Relaxed structures from a DFT study of the reaction SiMe3(NMe2) → SiMe3* + NMe2* (dissociative adsorption) on bare Nb(110)

They can include metastable forms and reference structures, such as a clean host or a free molecule. Learned potentials proposed many of the starting structures, and made any amorphous part.

A slab (C5H15NNb64Si), relaxed in r2SCAN+rVV10 with the first 32 atoms held:
86
Lattice="11.4108 0 0 -3.8036 10.7582 0 0 0 25" pbc="T T F"
Nb 0.951 1.345 6
Nb 3.804 1.345 6
Nb 6.656 1.345 6
Nb 9.509 1.345 6
Nb 0 4.034 6
Nb 2.853 4.034 6
Nb 5.705 4.034 6
Nb 8.558 4.034 6
Nb -0.951 6.724 6
Nb 1.902 6.724 6
Nb 4.755 6.724 6
Nb 7.607 6.724 6
Nb -1.902 9.413 6
Nb 0.951 9.413 6
Nb 3.804 9.413 6
Nb 6.656 9.413 6
Nb 0 0 8.329
Nb 2.853 0 8.329
Nb 5.705 0 8.329
Nb 8.558 0 8.329
Nb -0.951 2.69 8.329
Nb 1.902 2.69 8.329
Nb 4.755 2.69 8.329
Nb 7.607 2.69 8.329
Nb -1.902 5.379 8.329
Nb 0.951 5.379 8.329
Nb 3.804 5.379 8.329
Nb 6.656 5.379 8.329
Nb -2.853 8.069 8.329
Nb 0 8.069 8.329
Nb 2.853 8.069 8.329
Nb 5.705 8.069 8.329
Nb 9.511 1.344 10.639
Nb -0.002 4.041 10.637
Nb 8.55 4.035 10.636
Nb -0.944 6.731 10.649
Nb 7.61 6.726 10.614
Nb 3.812 1.322 10.679
Nb 6.655 1.336 10.668
Nb 0.945 1.35 10.658
Nb 2.859 4.031 10.689
Nb 5.699 4.02 10.688
Nb 1.906 6.734 10.684
Nb 4.753 6.727 10.651
Nb -1.88 9.415 10.677
Nb 0.946 9.414 10.697
Nb 3.794 9.419 10.675
Nb 6.654 9.408 10.652
Nb 7.632 2.64 12.844
Nb 9.48 5.4 12.847
Nb 8.552 8.063 12.845
Nb 11.344 0.033 12.894
Nb 10.444 2.705 12.896
Nb 1.788 2.768 12.851
Nb 0.945 5.395 12.87
Nb 6.715 5.369 12.866
Nb 2.916 8.048 12.917
Nb 5.693 8.035 12.889
Nb 4.844 10.734 12.89
Nb 2.855 0.02 12.975
Nb 4.75 2.638 13.031
Nb 3.846 5.373 13.011
Nb -0.013 8.056 13.006
Nb 1.936 10.735 13.029
N 4.409 4.027 14.745
H 6.496 4.501 14.996
H 2.056 0.591 15.078
Si 0.392 9.817 15.125
H 6.471 0.369 15.209
H 2.396 3.424 15.177
H -0.112 7.25 15.234
C 5.565 4.374 15.582
C 3.314 3.749 15.688
C -1.141 10.746 15.796
C 0.302 8.06 15.87
C 1.945 10.625 15.89
H 5.395 5.299 16.146
H 1.294 7.728 16.181
H -1.842 10.035 16.238
H 5.798 3.568 16.294
H 3.046 4.645 16.265
H 3.599 2.959 16.397
H 2.533 9.884 16.434
H 2.97 0.714 16.555
H 5.439 0.659 16.579
H -0.363 8.078 16.74

A slab (C5H15NNb64Si), relaxed in r2SCAN+rVV10 with the first 32 atoms held:
86
Lattice="11.4108 0 0 -3.8036 10.7582 0 0 0 25" pbc="T T F"
Nb 0.951 1.345 6
Nb 3.804 1.345 6
Nb 6.656 1.345 6
Nb 9.509 1.345 6
Nb 0 4.034 6
Nb 2.853 4.034 6
Nb 5.705 4.034 6
Nb 8.558 4.034 6
Nb -0.951 6.724 6
Nb 1.902 6.724 6
Nb 4.755 6.724 6
Nb 7.607 6.724 6
Nb -1.902 9.413 6
Nb 0.951 9.413 6
Nb 3.804 9.413 6
Nb 6.656 9.413 6
Nb 0 0 8.329
Nb 2.853 0 8.329
Nb 5.705 0 8.329
Nb 8.558 0 8.329
Nb -0.951 2.69 8.329
Nb 1.902 2.69 8.329
Nb 4.755 2.69 8.329
Nb 7.607 2.69 8.329
Nb -1.902 5.379 8.329
Nb 0.951 5.379 8.329
Nb 3.804 5.379 8.329
Nb 6.656 5.379 8.329
Nb -2.853 8.069 8.329
Nb 0 8.069 8.329
Nb 2.853 8.069 8.329
Nb 5.705 8.069 8.329
Nb 0.944 1.351 10.647
Nb -0.95 6.722 10.649
Nb 7.611 6.714 10.642
Nb -1.899 9.413 10.647
Nb 0.951 9.417 10.644
Nb 3.802 1.354 10.682
Nb 6.639 1.367 10.696
Nb 9.497 1.351 10.675
Nb 0.011 4.031 10.655
Nb 2.863 4.03 10.689
Nb 5.711 4.017 10.699
Nb 8.561 4.022 10.662
Nb 1.908 6.718 10.661
Nb 4.752 6.713 10.658
Nb 3.8 9.427 10.663
Nb 6.652 9.416 10.658
Nb 6.686 5.351 12.82
Nb -0.948 10.752 12.845
Nb 5.681 0.034 12.86
Nb -0.924 2.679 12.891
Nb 1.868 2.707 12.88
Nb -1.895 5.366 12.877
Nb 0.917 5.404 12.913
Nb 3.748 5.414 12.908
Nb -2.848 8.053 12.886
Nb -0.006 8.082 12.883
Nb 2.871 8.059 12.889
Nb 5.691 8.068 12.891
Nb 4.817 10.716 12.892
Nb -3.788 10.754 12.9
Nb 7.61 2.68 13.021
Nb 4.736 2.692 13.18
H 7.935 1.791 15.234
H 7.436 3.534 15.281
H 3.737 4.864 15.392
H 2.41 2.912 15.542
H 1.409 10.612 15.548
N 4.53 2.907 15.619
H 5.488 4.812 15.725
H 3.133 1.308 15.787
C 7.498 2.592 15.86
C 3.216 2.362 16.047
C 4.529 4.35 15.961
C 5.564 0.235 16.516
Si 5.845 2.072 16.554
H 8.239 2.79 16.64
H 2.695 10.473 16.743
H 4.299 4.508 17.022
H 3.066 2.489 17.128
H 1.019 10.693 17.261
C 5.774 2.645 18.335
H 6.081 3.685 18.456
H 4.788 2.524 18.79
H 6.471 2.031 18.912

A slab (C5H15NNb64Si), relaxed in r2SCAN+rVV10 with the first 32 atoms held:
86
Lattice="11.4108 0 0 -3.8036 10.7582 0 0 0 25" pbc="T T F"
Nb 0.951 1.345 6
Nb 3.804 1.345 6
Nb 6.656 1.345 6
Nb 9.509 1.345 6
Nb 0 4.034 6
Nb 2.853 4.034 6
Nb 5.705 4.034 6
Nb 8.558 4.034 6
Nb -0.951 6.724 6
Nb 1.902 6.724 6
Nb 4.755 6.724 6
Nb 7.607 6.724 6
Nb -1.902 9.413 6
Nb 0.951 9.413 6
Nb 3.804 9.413 6
Nb 6.656 9.413 6
Nb 0 0 8.329
Nb 2.853 0 8.329
Nb 5.705 0 8.329
Nb 8.558 0 8.329
Nb -0.951 2.69 8.329
Nb 1.902 2.69 8.329
Nb 4.755 2.69 8.329
Nb 7.607 2.69 8.329
Nb -1.902 5.379 8.329
Nb 0.951 5.379 8.329
Nb 3.804 5.379 8.329
Nb 6.656 5.379 8.329
Nb -2.853 8.069 8.329
Nb 0 8.069 8.329
Nb 2.853 8.069 8.329
Nb 5.705 8.069 8.329
Nb 0.952 1.345 10.647
Nb 7.606 6.727 10.636
Nb -1.903 9.417 10.648
Nb 0.953 9.418 10.648
Nb 3.804 1.344 10.669
Nb 9.503 1.343 10.661
Nb 6.651 1.355 10.695
Nb 0.012 4.027 10.658
Nb 2.868 4.029 10.686
Nb 5.698 4.024 10.708
Nb 8.562 4.016 10.667
Nb -0.947 6.717 10.652
Nb 1.901 6.718 10.659
Nb 4.737 6.722 10.663
Nb 3.791 9.424 10.659
Nb 6.648 9.415 10.653
Nb 6.657 5.416 12.795
Nb 2.844 0.01 12.858
Nb 1.912 2.678 12.879
Nb 10.454 2.682 12.897
Nb -1.88 5.353 12.885
Nb 0.912 5.397 12.908
Nb 3.738 5.4 12.937
Nb -0.007 8.071 12.879
Nb 2.84 8.061 12.89
Nb 5.685 8.071 12.891
Nb 8.55 8.065 12.885
Nb -3.792 10.746 12.891
Nb 4.781 10.734 12.908
Nb 1.897 10.751 12.889
Nb 7.666 2.639 12.957
Nb 4.721 2.654 13.134
H 6.992 3.846 14.993
H 4.963 5.119 15.165
N 5.096 3.027 15.535
H 0.873 10.41 15.47
H 7.033 2.141 15.565
H 2.168 1.601 15.674
C 6.56 3.117 15.716
H 3.441 4.352 15.712
C 4.524 4.359 15.842
H 6.214 0.116 16.215
C 5.13 0.12 16.353
C 2.573 1.831 16.666
Si 4.429 1.802 16.712
H 6.837 3.496 16.708
H 4.768 4.686 16.862
H 2.155 2.787 16.989
H 1.106 10.218 17.199
H 2.198 1.061 17.347
C 4.989 2.296 18.431
H 6.068 2.207 18.568
H 4.691 3.307 18.717
H 4.519 1.612 19.143

A slab (C5H15NNb64Si), relaxed in r2SCAN+rVV10 with the first 32 atoms held:
86
Lattice="11.4108 0 0 -3.8036 10.7582 0 0 0 25" pbc="T T F"
Nb 0.951 1.345 6
Nb 3.804 1.345 6
Nb 6.656 1.345 6
Nb 9.509 1.345 6
Nb 0 4.034 6
Nb 2.853 4.034 6
Nb 5.705 4.034 6
Nb 8.558 4.034 6
Nb -0.951 6.724 6
Nb 1.902 6.724 6
Nb 4.754 6.724 6
Nb 7.607 6.724 6
Nb -1.902 9.413 6
Nb 0.951 9.413 6
Nb 3.804 9.413 6
Nb 6.656 9.413 6
Nb 0 0 8.329
Nb 2.853 0 8.329
Nb 5.705 0 8.329
Nb 8.558 0 8.329
Nb -0.951 2.69 8.329
Nb 1.902 2.69 8.329
Nb 4.754 2.69 8.329
Nb 7.607 2.69 8.329
Nb -1.902 5.379 8.329
Nb 0.951 5.379 8.329
Nb 3.804 5.379 8.329
Nb 6.656 5.379 8.329
Nb -2.853 8.069 8.329
Nb 0 8.069 8.329
Nb 2.853 8.069 8.329
Nb 5.705 8.069 8.329
Nb 0.951 1.351 10.648
Nb 4.748 6.723 10.649
Nb 7.609 6.717 10.647
Nb -1.895 9.414 10.647
Nb 3.811 1.35 10.691
Nb 9.5 1.346 10.665
Nb 6.639 1.357 10.686
Nb 0.01 4.032 10.661
Nb 2.862 4.028 10.689
Nb 5.703 4.026 10.691
Nb 8.559 4.029 10.652
Nb -0.95 6.723 10.655
Nb 1.907 6.717 10.662
Nb 0.956 9.416 10.652
Nb 3.799 9.422 10.666
Nb 6.654 9.416 10.655
Nb 6.675 5.363 12.837
Nb -0.932 10.744 12.839
Nb 0.003 0.007 12.89
Nb 5.703 0.014 12.902
Nb -0.931 2.679 12.894
Nb 1.862 2.715 12.891
Nb 7.596 2.684 12.903
Nb 0.914 5.406 12.917
Nb 3.766 5.409 12.892
Nb 9.505 5.378 12.886
Nb -2.85 8.067 12.887
Nb -0.002 8.074 12.887
Nb 2.868 8.056 12.893
Nb 5.699 8.065 12.891
Nb 4.813 10.718 12.9
Nb 4.756 2.688 13.184
H 2.356 2.954 15.391
H 3.704 4.859 15.39
H 7.904 2.204 15.478
H 2.456 10.639 15.471
N 4.467 2.89 15.611
H 3.013 1.333 15.728
H 5.451 4.78 15.73
C 3.113 2.392 15.961
C 4.486 4.333 15.962
H 7.458 3.77 16.176
H 0.835 10.532 16.179
C 5.64 0.181 16.328
C 7.411 2.691 16.332
Si 5.702 2.016 16.632
H 2.886 2.559 17.022
H 4.25 4.491 17.022
H 8.034 2.461 17.203
H 2.269 10.43 17.197
C 5.272 2.314 18.433
H 4.3 1.911 18.719
H 5.305 3.366 18.721
H 6.022 1.795 19.036
